Relaxed point defects in SiNb2Te4 (P21/c)

Each is one defect in a periodic cell, named by the atoms that it adds and removes. Nearby atoms may have rearranged, and its site needn't be the most stable one. Unless it was free, the lattice is the bulk crystal's, which may come from another functional.

One Nb vacancy (Nb15Si8Te32, charge +1), relaxed in r2SCAN+rVV10:
55
Lattice="5.7551 -7.9178 6.1409 5.7551 7.9178 6.1409 -3.593 0 12.2077" pbc="T T T"
Te 1.367 0.805 2.137
Te 0.502 -0.868 5.003
Si 5.747 0.011 6.15
Nb 5.587 -5.296 6.795
Nb 5.564 2.709 6.788
Te 3.577 -3.117 7
Te 3.564 4.888 7.003
Te 3.445 0.882 7.281
Te 7.15 -3.099 8.034
Te 7.125 4.898 8.042
Te -0.502 0.864 8.32
Te 7.073 0.885 8.353
Nb 5.045 -1.281 8.563
Nb 5.022 6.785 8.63
Si 4.849 4.016 9.204
Si 4.859 -3.985 9.251
Nb 4.669 1.298 9.808
Te 2.646 -0.862 10.021
Te 2.657 -4.814 10.324
Te 2.549 3.068 10.338
Te -1.287 -0.888 11.013
Te 6.247 -0.866 11.087
Te 6.123 -4.782 11.36
Te 6.163 3.078 11.399
Nb 4.129 -2.672 11.632
Nb 4.146 5.24 11.58
Si 3.979 -7.884 12.156
Si 3.951 0 12.244
Nb 3.772 -5.243 12.895
Nb 3.769 2.657 12.863
Te 1.737 -3.108 13.086
Te 1.749 4.801 13.071
Te 9.205 0.793 13.302
Te 1.64 0.856 13.396
Te 5.365 -3.089 14.149
Te 5.362 4.806 14.121
Te 5.267 0.865 14.465
Nb 3.247 6.606 14.649
Nb 3.235 -1.291 14.68
Si 3.055 -3.956 15.29
Si 3.051 3.953 15.3
Nb 2.879 -6.623 15.889
Nb 2.865 1.288 15.936
Te 0.842 -0.866 16.144
Te 8.374 -0.868 16.218
Te 0.759 -4.823 16.473
Te 0.739 3.101 16.467
Te 4.458 -0.862 17.204
Te 4.362 -4.811 17.506
Te 4.369 3.105 17.524
Nb 2.342 -2.677 17.744
Nb 2.344 5.262 17.708
Si 2.169 -7.909 18.331
Te 7.422 0.864 19.542
Te 6.621 -0.878 22.238

One Nb vacancy (Nb15Si8Te32, charge -1), relaxed in r2SCAN+rVV10:
55
Lattice="5.7551 -7.9178 6.1409 5.7551 7.9178 6.1409 -3.593 0 12.2077" pbc="T T T"
Te 1.369 0.813 2.145
Te 0.518 -0.88 4.994
Si 5.747 0.008 6.147
Nb 5.592 -5.305 6.776
Nb 5.56 2.706 6.78
Te 3.582 -3.12 6.997
Te 3.57 4.886 7
Te 3.443 0.883 7.285
Te 7.148 -3.109 8.029
Te 7.121 4.89 8.034
Te -0.476 0.857 8.35
Te 7.066 0.887 8.358
Nb 5.051 -1.279 8.557
Nb 5.024 6.776 8.638
Si 4.848 4.01 9.208
Si 4.862 -3.989 9.255
Nb 4.661 1.292 9.818
Te 2.654 -0.868 10.024
Te 2.665 -4.816 10.329
Te 2.545 3.084 10.344
Te -1.276 -0.892 11.017
Te 6.248 -0.866 11.088
Te 6.123 -4.781 11.363
Te 6.162 3.085 11.404
Nb 4.134 -2.678 11.644
Nb 4.144 5.252 11.593
Si 3.979 -7.849 12.158
Si 3.95 0.002 12.25
Nb 3.774 -5.273 12.908
Nb 3.766 2.676 12.869
Te 1.736 -3.116 13.087
Te 1.734 4.824 13.071
Te 9.198 0.808 13.302
Te 1.641 0.86 13.387
Te 5.37 4.824 14.133
Te 5.371 -3.102 14.155
Te 5.265 0.868 14.463
Nb 3.252 6.643 14.628
Nb 3.238 -1.294 14.675
Si 3.057 -3.978 15.283
Si 3.055 3.972 15.285
Nb 2.869 -6.648 15.923
Nb 2.859 1.287 15.929
Te 0.843 -0.866 16.138
Te 8.378 -0.868 16.194
Te 0.758 -4.829 16.463
Te 0.734 3.103 16.462
Te 4.457 -0.862 17.201
Te 4.367 -4.822 17.499
Te 4.367 3.102 17.517
Nb 2.34 -2.68 17.742
Nb 2.345 5.261 17.696
Si 2.16 -7.91 18.334
Te 7.386 0.864 19.547
Te 6.607 -0.88 22.232

One Nb vacancy (Nb15Si8Te32, charge -3), relaxed in r2SCAN+rVV10:
55
Lattice="5.7551 -7.9178 6.1409 5.7551 7.9178 6.1409 -3.593 0 12.2077" pbc="T T T"
Te 1.317 0.833 2.176
Te 0.52 -0.912 5.032
Si 5.742 0.009 6.144
Si 5.743 -7.855 6.161
Nb 5.564 -5.189 6.77
Nb 5.563 2.711 6.791
Te 3.531 -3.054 6.938
Te 3.565 4.896 7.014
Te 3.44 0.891 7.285
Te 7.185 -3.045 8.004
Te 7.128 4.895 8.048
Te -0.477 0.864 8.366
Te 7.063 0.878 8.356
Nb 5.046 -1.295 8.526
Nb 5.026 6.769 8.675
Si 4.863 -4.154 9.157
Si 4.846 4.005 9.221
Nb 4.661 1.266 9.823
Te 2.646 -0.884 10.019
Te 2.64 -4.834 10.307
Te 2.545 3.07 10.351
Te -1.277 -0.877 11.046
Te 6.26 -0.89 11.079
Te 6.133 -4.803 11.328
Te 6.17 3.064 11.405
Nb 4.137 -2.696 11.619
Nb 4.148 5.228 11.611
Si 3.989 -7.857 12.161
Si 3.958 -0.028 12.235
Nb 3.775 -5.283 12.891
Nb 3.778 2.66 12.872
Te 1.75 -3.116 13.061
Te 1.744 4.813 13.092
Te 9.215 0.823 13.359
Te 1.645 0.867 13.381
Te 5.376 -3.102 14.122
Te 5.373 4.805 14.156
Te 5.272 0.861 14.461
Nb 3.243 -1.281 14.652
Nb 3.258 6.641 14.654
Si 3.066 -3.975 15.273
Si 3.057 3.974 15.298
Nb 2.871 -6.645 15.941
Nb 2.863 1.297 15.926
Te 0.84 -0.838 16.114
Te 8.371 -0.901 16.223
Te 0.753 -4.818 16.447
Te 0.736 3.116 16.474
Te 4.459 -0.842 17.187
Te 4.366 -4.807 17.507
Te 4.369 3.105 17.524
Nb 2.34 -2.655 17.694
Nb 2.346 5.276 17.718
Te 7.389 0.859 19.568
Te 6.609 -0.872 22.253

One Si vacancy (Nb16Si7Te32, charge -2, atomic moments summing to 1.6 μB), relaxed in r2SCAN+rVV10:
55
Lattice="5.7551 -7.9178 6.1409 5.7551 7.9178 6.1409 -3.593 0 12.2077" pbc="T T T"
Te 1.269 0.809 2.156
Te 0.518 -0.845 4.973
Nb 5.574 2.673 6.753
Nb 5.548 -5.23 6.865
Te 3.583 4.86 6.938
Te 3.539 -3.076 6.995
Te 3.446 0.874 7.282
Te 7.155 4.863 7.979
Te 7.167 -3.068 8.055
Te -0.467 0.833 8.31
Te 7.075 0.87 8.354
Nb 5.044 -1.274 8.567
Nb 5.029 6.64 8.618
Si 4.859 -3.976 9.209
Si 4.867 3.975 9.165
Nb 4.667 -6.631 9.829
Nb 4.671 1.29 9.817
Te 2.64 -0.864 10.035
Te 2.546 3.09 10.33
Te 2.536 -4.83 10.363
Te 6.268 -0.863 11.104
Te -1.365 -0.815 11.079
Te 6.178 -4.83 11.425
Te 6.175 3.096 11.394
Nb 4.141 -2.684 11.624
Nb 4.143 5.245 11.592
Si 3.959 -0.003 12.242
Si 3.958 7.915 12.241
Nb 3.773 -5.25 12.891
Nb 3.775 2.679 12.859
Te 1.74 -3.101 13.089
Te 1.737 4.826 13.058
Te 9.282 0.81 13.402
Te 1.649 0.856 13.377
Te 5.38 4.825 14.119
Te 5.37 -3.096 14.154
Te 5.276 0.859 14.449
Nb 3.245 -1.295 14.666
Nb 3.249 6.625 14.653
Si 3.049 -3.98 15.318
Si 3.057 3.971 15.273
Nb 2.886 -6.646 15.864
Nb 2.872 1.269 15.915
Te 0.841 -0.875 16.13
Te 8.384 -0.838 16.173
Te 0.749 3.064 16.427
Te 0.761 -4.867 16.504
Te 4.47 -0.88 17.201
Te 4.333 -4.866 17.545
Te 4.378 3.07 17.487
Nb 2.369 5.225 17.618
Nb 2.342 -2.678 17.73
Si 2.162 -0.003 18.346
Te 7.398 0.839 19.509
Te 6.647 -0.816 22.326

One Si vacancy (Nb16Si7Te32, charge -4), relaxed in r2SCAN+rVV10:
55
Lattice="5.7551 -7.9178 6.1409 5.7551 7.9178 6.1409 -3.593 0 12.2077" pbc="T T T"
Te 1.247 0.781 2.081
Te 0.522 -0.84 4.948
Nb 5.563 -5.214 6.807
Nb 5.575 2.651 6.764
Te 3.571 4.813 6.942
Te 3.531 -3.073 6.989
Te 3.441 0.868 7.294
Te 7.168 4.814 7.992
Te 7.171 -3.066 8.054
Te -0.48 0.831 8.333
Te 7.077 0.856 8.366
Nb 5.044 -1.278 8.563
Nb 5.034 6.605 8.611
Si 4.865 -3.995 9.176
Si 4.87 3.967 9.17
Nb 4.669 -6.636 9.808
Nb 4.67 1.279 9.833
Te 2.636 -0.868 10.034
Te 2.539 -4.835 10.349
Te 2.551 3.094 10.337
Te 6.269 -0.875 11.105
Te -1.427 -0.78 11.136
Te 6.177 -4.837 11.408
Te 6.176 3.097 11.402
Nb 4.141 -2.689 11.61
Nb 4.142 5.256 11.604
Si 3.959 -0.002 12.242
Si 3.958 7.915 12.241
Nb 3.774 -5.261 12.879
Nb 3.776 2.684 12.872
Te 1.741 -3.102 13.08
Te 1.739 4.831 13.072
Te 9.343 0.774 13.346
Te 1.647 0.869 13.378
Te 5.366 -3.099 14.144
Te 5.378 4.83 14.134
Te 5.28 0.865 14.451
Nb 3.247 -1.284 14.65
Nb 3.245 6.63 14.673
Si 3.046 -3.972 15.313
Si 3.051 3.99 15.306
Nb 2.883 -6.61 15.872
Nb 2.872 1.273 15.92
Te 0.84 -0.862 16.117
Te 8.396 -0.839 16.15
Te 0.745 3.061 16.429
Te 0.748 -4.819 16.491
Te 4.475 -0.874 17.189
Te 4.345 -4.818 17.541
Te 4.384 3.068 17.493
Nb 2.341 -2.656 17.719
Nb 2.354 5.208 17.676
Si 2.162 -0.003 18.346
Te 7.394 0.836 19.536
Te 6.669 -0.786 22.402

One Si vacancy (Nb16Si7Te32, charge -3, atomic moments summing to 0.8 μB), relaxed in r2SCAN+rVV10:
55
Lattice="5.7551 -7.9178 6.1409 5.7551 7.9178 6.1409 -3.593 0 12.2077" pbc="T T T"
Te 1.27 0.822 2.164
Te 0.514 -0.847 4.956
Nb 5.55 -5.232 6.84
Nb 5.575 2.672 6.76
Te 3.58 4.858 6.931
Te 3.535 -3.077 6.991
Te 3.445 0.875 7.286
Te 7.167 4.857 7.98
Te 7.169 -3.073 8.05
Te -0.482 0.838 8.321
Te 7.077 0.866 8.356
Nb 5.047 -1.275 8.559
Nb 5.037 6.641 8.6
Si 4.862 -3.984 9.193
Si 4.87 3.981 9.162
Nb 4.664 -6.626 9.834
Nb 4.672 1.284 9.821
Te 2.64 -0.863 10.03
Te 2.552 3.093 10.33
Te 2.535 -4.824 10.362
Te 6.269 -0.867 11.101
Te -1.362 -0.819 11.078
Te 6.175 -4.825 11.425
Te 6.176 3.098 11.391
Nb 4.139 -2.681 11.621
Nb 4.143 5.246 11.597
Si 3.959 -0.003 12.242
Si 3.958 7.915 12.241
Nb 3.773 -5.251 12.886
Nb 3.777 2.675 12.862
Te 1.741 -3.103 13.092
Te 1.741 4.819 13.058
Te 9.278 0.813 13.404
Te 1.647 0.861 13.381
Te 5.381 4.819 14.12
Te 5.364 -3.098 14.153
Te 5.276 0.859 14.454
Nb 3.252 6.621 14.648
Nb 3.245 -1.289 14.662
Si 3.046 -3.986 15.32
Si 3.055 3.978 15.29
Nb 2.879 -6.646 15.882
Nb 2.868 1.27 15.924
Te 0.839 -0.871 16.127
Te 8.398 -0.843 16.162
Te 0.747 3.068 16.432
Te 0.749 -4.862 16.503
Te 4.471 -0.879 17.198
Te 4.381 3.071 17.493
Te 4.336 -4.863 17.551
Nb 2.366 5.227 17.643
Nb 2.341 -2.677 17.722
Si 2.161 -0.002 18.346
Te 7.402 0.841 19.525
Te 6.646 -0.829 22.317

One interstitial Nb atom (Nb17Si8Te32, charge +1), loosely relaxed in r2SCAN+rVV10:
57
Lattice="5.7551 -7.9178 6.1409 5.7551 7.9178 6.1409 -3.593 0 12.2077" pbc="T T T"
Te 1.426 0.897 2.234
Te 0.559 -0.846 5.005
Si 5.662 0.043 6.138
Si -1.756 0.003 6.165
Nb 5.589 -5.157 6.799
Nb 5.527 2.699 6.772
Te 3.58 4.888 6.985
Te 3.499 -3.093 7.051
Te 3.383 0.916 7.303
Te 7.163 -3.025 8.071
Te 7.198 4.797 8.058
Te 7.026 0.879 8.351
Nb 5.021 -1.25 8.565
Te -0.491 0.871 8.588
Nb 5.101 6.655 8.61
Si 4.888 -3.924 9.238
Si 4.869 3.983 9.198
Nb 4.629 1.309 9.826
Nb 4.732 -6.604 9.852
Te 2.652 -0.869 10.006
Te 2.521 3.159 10.328
Te 2.58 -4.856 10.387
Te -0.587 -1.797 10.965
Te 6.245 -0.836 11.109
Te 6.159 3.074 11.409
Te 6.209 -4.804 11.476
Nb 4.133 -2.672 11.624
Nb 4.164 5.261 11.61
Nb -1.399 0.576 11.655
Si 3.928 0.008 12.224
Si 11.381 -0.047 12.214
Nb 3.729 2.683 12.846
Nb 3.808 -5.253 12.929
Te 1.712 -3.125 13.058
Te 1.793 4.906 13.114
Te 1.575 0.899 13.315
Te 9.259 0.88 13.466
Te 5.387 4.763 14.073
Te 5.333 -3.035 14.16
Te 5.195 0.865 14.457
Nb 3.159 -1.266 14.63
Nb 3.341 6.654 14.81
Si 2.962 -3.883 15.233
Si 3.047 3.945 15.291
Nb 2.734 -6.449 15.884
Nb 2.766 1.283 15.904
Te 0.751 -0.844 16.118
Te 8.452 -0.795 16.205
Te 0.636 -4.716 16.508
Te 0.721 3.164 16.454
Te 4.375 -0.829 17.176
Te 4.371 -4.584 17.482
Te 4.32 2.923 17.538
Nb 2.466 5.261 17.712
Nb 2.25 -2.608 17.759
Te 7.421 0.823 19.494
Te 6.592 -0.867 22.279

One interstitial Nb atom (Nb17Si8Te32, charge +3, atomic moments summing to 1.7 μB), loosely relaxed in r2SCAN+rVV10:
57
Lattice="5.7551 -7.9178 6.1409 5.7551 7.9178 6.1409 -3.593 0 12.2077" pbc="T T T"
Te 1.33 0.841 2.303
Te 0.474 -0.929 4.996
Si 5.687 -0.002 6.112
Nb 5.658 -5.234 6.808
Nb 5.504 2.657 6.774
Te 3.561 -3.127 6.978
Te 3.496 4.862 7.001
Te 3.386 0.834 7.273
Te 7.163 -2.995 7.989
Te 7.136 4.782 8.026
Te -0.493 0.839 8.301
Te 7.032 0.873 8.334
Nb 5.029 -1.281 8.562
Nb 5.043 6.616 8.574
Si 4.825 -3.97 9.219
Si 4.813 3.948 9.183
Nb 4.619 1.277 9.795
Nb 4.681 -6.64 9.861
Te 2.622 -0.891 10.008
Te 2.54 -4.834 10.324
Te 2.484 3.091 10.286
Te -1.303 -0.901 11.034
Te 6.267 -0.845 11.113
Te 6.169 -4.81 11.436
Te 6.106 3.086 11.4
Nb 4.124 -2.678 11.612
Nb 4.069 5.22 11.587
Si 4.01 -0.009 12.184
Nb 3.684 2.661 12.828
Nb 3.769 -5.247 12.864
Te 1.687 -3.117 13.036
Te 1.651 4.857 13.085
Te 1.578 0.796 13.267
Te 9.254 0.895 13.456
Nb -0.331 2.813 13.898
Te 5.325 -3.063 14.146
Te 5.312 4.791 14.118
Te 5.188 0.887 14.444
Nb 3.171 -1.278 14.632
Nb 3.202 6.633 14.66
Si 2.958 -3.938 15.193
Si 3.071 3.97 15.299
Nb 2.885 -6.633 15.923
Nb 2.754 1.3 15.875
Te 0.776 -0.894 16.117
Te 8.378 -0.846 16.147
Te 0.753 -4.846 16.489
Te 0.666 3.139 16.502
Te 4.408 -0.815 17.144
Te 4.399 -4.778 17.416
Te 4.302 3.065 17.491
Nb 2.338 -2.67 17.686
Nb 2.294 5.248 17.711
Si 9.682 -0.012 18.387
Te 7.387 0.876 19.526
Te 6.574 -0.811 22.286
Si 7.915 -0.004 24.465

One interstitial Nb atom (Nb17Si8Te32, charge +5), loosely relaxed in r2SCAN+rVV10:
57
Lattice="5.7551 -7.9178 6.1409 5.7551 7.9178 6.1409 -3.593 0 12.2077" pbc="T T T"
Si 0.007 -0.006 0.021
Te 1.29 0.901 2.243
Te 0.537 -0.851 4.955
Si 5.594 0.033 6.16
Nb 5.562 -5.237 6.786
Nb 5.569 2.692 6.781
Te 3.507 -3.088 6.937
Te 3.554 4.826 6.972
Te 3.391 0.887 7.282
Te 7.185 4.839 8.062
Te 7.075 -3.114 8.225
Te 7.039 0.834 8.344
Te -0.472 0.873 8.287
Nb 4.99 -1.281 8.572
Nb 5.049 6.623 8.578
Si 4.606 -3.99 9.197
Si 4.881 3.952 9.172
Nb 4.624 -6.64 9.813
Nb 4.66 1.29 9.806
Te 2.592 -0.846 10.034
Te 2.438 -4.864 10.329
Te 2.568 3.093 10.337
Te 6.23 -0.878 11.103
Te -1.252 -0.847 11.083
Te 6.121 -4.809 11.366
Te 6.222 3.068 11.373
Nb 4.086 -2.681 11.599
Nb 4.226 5.225 11.574
Si 3.947 -0.008 12.21
Si 3.971 7.905 12.233
Nb 3.751 -5.25 12.84
Nb 3.856 2.639 12.855
Te 1.683 -3.088 13.08
Te 1.99 4.711 13.166
Te 1.671 0.909 13.379
Te 9.198 0.856 13.411
Te 5.339 -3.107 14.103
Te 5.452 4.832 14.132
Te 5.323 0.845 14.413
Nb 3.229 -1.272 14.604
Nb 3.303 6.643 14.705
Si 2.982 -3.938 15.209
Si 3.247 3.945 15.424
Nb 2.899 -6.615 15.927
Nb 2.881 1.322 15.915
Te 0.836 -0.848 16.096
Te 8.402 -0.904 16.166
Te 0.785 3.134 16.445
Te 0.744 -4.836 16.462
Te 4.423 -0.674 17.099
Te 4.421 -4.952 17.503
Te 4.422 3.068 17.586
Nb 2.377 -2.669 17.697
Nb 2.382 5.254 17.734
Nb 5.25 -2.68 18.535
Te 7.413 0.833 19.544
Te 6.629 -0.87 22.289

One interstitial Nb atom (Nb17Si8Te32, charge -1), relaxed in r2SCAN+rVV10:
57
Lattice="5.7551 -7.9178 6.1409 5.7551 7.9178 6.1409 -3.593 0 12.2077" pbc="T T T"
Te 1.46 0.772 2.477
Te 0.528 -0.907 5.049
Si -1.784 0.003 6.147
Si 5.653 0.004 6.128
Nb 5.804 -5.22 6.785
Nb 5.509 2.636 6.767
Te 3.509 -3.095 7.038
Te 3.56 4.869 6.997
Te 3.36 0.878 7.28
Te 7.179 -3.012 8.076
Te 7.184 4.716 8.073
Te 7.013 0.841 8.356
Te -0.458 0.869 8.435
Nb 4.991 -1.275 8.556
Nb 5.118 6.597 8.631
Si 4.862 -3.962 9.204
Si 4.843 3.944 9.201
Nb 4.597 1.28 9.811
Nb 4.727 -6.622 9.874
Te 2.584 -0.881 9.989
Te 2.547 -4.883 10.335
Te 2.495 3.139 10.311
Te -0.939 -1.461 11.076
Te 6.209 -0.837 11.11
Te 6.11 3.057 11.413
Te 6.193 -4.786 11.464
Nb 4.089 -2.683 11.58
Nb 4.116 5.247 11.623
Nb -1.298 1.085 12.083
Si -3.424 -0.157 12.238
Si 3.879 -0.007 12.191
Nb 3.679 2.681 12.849
Nb 3.786 -5.26 12.882
Te 1.667 -3.134 13.01
Te 1.732 4.909 13.103
Te 1.513 0.922 13.294
Te 9.445 0.855 13.401
Te 5.306 -3.011 14.091
Te 5.36 4.761 14.118
Te 5.162 0.859 14.422
Nb 3.12 -1.272 14.597
Nb 3.317 6.646 14.714
Si 2.966 -3.901 15.195
Si 3.015 3.958 15.292
Nb 2.93 -6.467 15.915
Nb 2.734 1.278 15.885
Te 0.753 -0.883 16.118
Te 8.443 -0.811 16.164
Te 0.769 -4.782 16.534
Te 0.67 3.125 16.453
Te 4.373 -0.795 17.131
Te 4.567 -4.332 17.311
Te 4.31 2.94 17.492
Nb 2.388 5.169 17.739
Nb 2.297 -2.615 17.768
Te 7.41 0.829 19.511
Te 6.714 -0.786 22.353

One interstitial Nb atom (Nb17Si8Te32, charge +2, atomic moments summing to 2.5 μB), loosely relaxed in r2SCAN+rVV10:
57
Lattice="5.7551 -7.9178 6.1409 5.7551 7.9178 6.1409 -3.593 0 12.2077" pbc="T T T"
Te 1.319 0.823 2.29
Te 0.468 -0.916 4.995
Si 5.703 0.001 6.118
Nb 5.65 -5.228 6.801
Nb 5.524 2.661 6.78
Te 3.556 -3.118 6.975
Te 3.506 4.853 6.992
Te 3.399 0.845 7.274
Te 7.153 -2.99 7.985
Te 7.144 4.793 8.035
Te -0.506 0.844 8.299
Te 7.041 0.873 8.347
Nb 5.027 -1.275 8.565
Nb 5.038 6.616 8.574
Si 4.827 -3.972 9.211
Si 4.817 3.952 9.184
Nb 4.623 1.279 9.802
Nb 4.664 -6.64 9.855
Te 2.619 -0.887 10.002
Te 2.53 -4.834 10.322
Te 2.488 3.092 10.294
Te -1.298 -0.891 11.037
Te 6.264 -0.851 11.113
Te 6.157 -4.816 11.432
Te 6.114 3.09 11.401
Nb 4.117 -2.678 11.606
Nb 4.073 5.219 11.587
Si 4.003 -0.013 12.187
Nb 3.698 2.661 12.834
Nb 3.753 -5.248 12.86
Te 1.684 -3.104 13.039
Te 1.655 4.846 13.09
Te 1.596 0.805 13.288
Te 9.248 0.892 13.447
Nb -0.374 2.808 13.881
Te 5.318 -3.075 14.141
Te 5.314 4.795 14.121
Te 5.204 0.878 14.441
Nb 3.181 -1.276 14.642
Nb 3.202 6.63 14.663
Si 2.944 -3.939 15.202
Si 3.064 3.967 15.308
Nb 2.865 -6.639 15.918
Nb 2.786 1.292 15.889
Te 0.784 -0.875 16.12
Te 8.367 -0.854 16.145
Te 0.735 -4.848 16.488
Te 0.679 3.126 16.502
Te 4.423 -0.828 17.156
Te 4.423 -4.759 17.383
Te 4.321 3.07 17.497
Nb 2.329 -2.669 17.677
Nb 2.312 5.249 17.714
Si 9.669 -0.013 18.385
Te 7.373 0.866 19.528
Te 6.57 -0.841 22.284
Si 7.916 0.006 24.456

One interstitial Si atom (Nb16Si9Te32, charge -2), relaxed in r2SCAN+rVV10:
57
Lattice="5.7551 -7.9178 6.1409 5.7551 7.9178 6.1409 -3.593 0 12.2077" pbc="T T T"
Si 0.45 0.836 2.155
Te 0.392 -0.738 4.786
Nb 5.285 -5.233 6.718
Nb 5.643 2.672 6.809
Te 3.462 -2.944 6.923
Te 3.487 4.677 6.923
Te 3.528 0.869 7.321
Te 7.099 4.961 8.047
Te 7.079 -3.225 8.073
Te -0.604 0.867 8.297
Te 7.15 0.854 8.396
Nb 4.808 6.592 8.506
Nb 5.066 -1.295 8.569
Si 4.685 -3.981 9.139
Si 4.856 3.947 9.199
Nb 4.315 -6.612 9.795
Nb 4.777 1.282 9.866
Te 2.72 -0.786 10.092
Te 2.346 -4.682 10.379
Te 2.622 3.022 10.425
Te 6.373 -0.986 11.06
Te -1.384 -0.795 11.063
Te 6.019 -4.915 11.311
Te 6.279 3.176 11.39
Nb 4.146 -2.678 11.629
Nb 4.146 5.248 11.618
Si 4.24 -0.019 12.296
Si 11.35 0.007 12.306
Nb 3.661 -5.231 12.861
Nb 3.977 2.689 12.92
Te 1.764 -2.979 13.128
Te 1.778 4.702 13.112
Te 8.921 0.838 13.332
Te 2.015 0.791 13.386
Te 5.395 -3.218 14.147
Te -0.803 1.103 14.14
Te 5.417 4.941 14.146
Te 5.457 0.852 14.541
Nb 3.392 -1.305 14.732
Nb 3.182 6.624 14.652
Si 3.024 -3.966 15.342
Si 3.157 3.959 15.335
Nb 2.731 -6.632 15.905
Nb 3.037 1.275 16.001
Te 8.235 -0.988 16.189
Te 0.959 -0.793 16.177
Te 0.631 -4.742 16.36
Te 0.864 3.035 16.462
Te 4.561 -0.953 17.294
Te 4.217 -4.935 17.571
Te 4.453 3.151 17.596
Nb 2.347 -2.691 17.739
Nb 2.328 5.237 17.723
Si 9.588 -0.004 18.349
Si 2.269 -0.021 18.392
Te 7.301 0.86 19.515
Te 6.544 -0.942 22.242

One interstitial Te atom (Nb16Si8Te33, charge +2), relaxed in r2SCAN+rVV10:
57
Lattice="5.7551 -7.9178 6.1409 5.7551 7.9178 6.1409 -3.593 0 12.2077" pbc="T T T"
Te 1.165 0.494 2.309
Te 0.475 -0.946 4.979
Si 5.725 0.025 6.12
Nb 5.672 -5.239 6.84
Nb 5.561 2.659 6.804
Te 3.576 -3.101 6.958
Te 3.475 4.773 6.96
Te 3.413 0.845 7.276
Te 7.205 -2.752 7.904
Te 7.118 4.788 8.054
Te -0.49 0.871 8.302
Te 7.052 0.873 8.375
Nb 5.001 -1.26 8.597
Nb 4.919 6.523 8.579
Si 4.836 -3.994 9.193
Si 4.785 3.916 9.199
Nb 4.64 -6.677 9.841
Nb 4.62 1.281 9.814
Te 2.598 -0.869 10.017
Te 2.539 -4.827 10.298
Te 2.493 3.087 10.355
Te 6.259 -0.864 11.111
Te -1.3 -0.845 11.073
Te 6.173 -4.837 11.377
Te 6.134 3.086 11.395
Nb 4.126 -2.67 11.577
Nb 4.116 5.233 11.614
Si 3.985 -0.009 12.224
Si 11.458 -0.036 12.247
Nb 3.762 -5.243 12.835
Nb 3.744 2.673 12.873
Te 1.702 -3.074 13.017
Te 1.762 4.895 13.052
Te 1.66 0.84 13.341
Te 9.219 0.88 13.435
Te -0.765 2.77 13.994
Te 5.338 -3.083 14.108
Te 5.371 4.825 14.136
Te 5.271 0.877 14.445
Nb 3.224 -1.265 14.633
Nb 3.251 6.65 14.667
Si 2.951 -3.93 15.175
Si 3.099 3.98 15.292
Nb 2.87 -6.614 15.9
Nb 2.86 1.306 15.906
Te 0.817 -0.83 16.111
Te 8.329 -0.874 16.197
Te 0.755 -4.833 16.498
Te 0.804 3.13 16.547
Te 4.448 -0.812 17.142
Te 4.392 -4.693 17.292
Te 4.371 3.09 17.528
Nb 2.341 -2.647 17.65
Nb 2.336 5.239 17.735
Si 9.682 -0.005 18.385
Te 7.383 0.867 19.525
Te 6.592 -0.862 22.27

One interstitial Te atom (Nb16Si8Te33, charge -2), relaxed in r2SCAN+rVV10:
57
Lattice="5.7551 -7.9178 6.1409 5.7551 7.9178 6.1409 -3.593 0 12.2077" pbc="T T T"
Te 1.172 0.82 2.137
Te 0.543 -0.798 4.904
Si -1.782 -0.007 6.088
Si 5.734 0.02 6.138
Nb 5.398 -5.247 6.702
Te 3.393 -3.032 6.905
Nb 5.667 2.655 6.88
Te 3.546 4.752 7.004
Te 3.44 0.932 7.31
Te 6.954 -3.046 7.998
Te 7.176 4.886 8.067
Te -0.535 0.892 8.32
Te 7.086 0.764 8.398
Nb 4.968 6.61 8.547
Nb 4.911 -1.254 8.558
Si 4.682 -3.95 9.123
Si 4.901 3.954 9.23
Nb 4.592 -6.641 9.779
Nb 4.686 1.291 9.858
Te 2.588 -0.794 10.06
Te 2.443 -4.846 10.312
Te 2.594 3.107 10.403
Te 6.241 -0.934 11.076
Te -1.338 -0.788 11.085
Te 6.092 -4.808 11.316
Te 6.225 3.075 11.436
Nb 4.077 -2.689 11.582
Nb 4.254 5.282 11.622
Si 11.381 -0.013 12.245
Si 4.064 -0.029 12.283
Nb 3.7 -5.271 12.822
Nb 3.854 2.68 12.914
Te 1.692 -3.066 13.036
Te 1.863 4.936 12.973
Te 1.763 0.834 13.36
Te 9.067 0.816 13.404
Te -0.21 2.911 13.903
Te 5.318 -3.181 14.1
Te 5.422 4.872 14.174
Te 5.349 0.806 14.49
Nb 3.262 -1.327 14.663
Nb 3.243 6.635 14.672
Si 2.894 -3.97 15.226
Si 3.135 3.944 15.307
Nb 2.76 -6.627 15.868
Nb 2.936 1.27 15.957
Te 0.819 -0.791 16.072
Te 8.379 -0.91 16.189
Te 0.598 -4.829 16.368
Te 0.832 3.047 16.652
Te 4.431 -0.942 17.2
Te 4.222 -4.755 17.39
Te 4.426 3.095 17.555
Nb 2.214 -2.651 17.665
Nb 2.36 5.235 17.742
Te 7.351 0.812 19.486
Te 6.559 -0.945 22.244
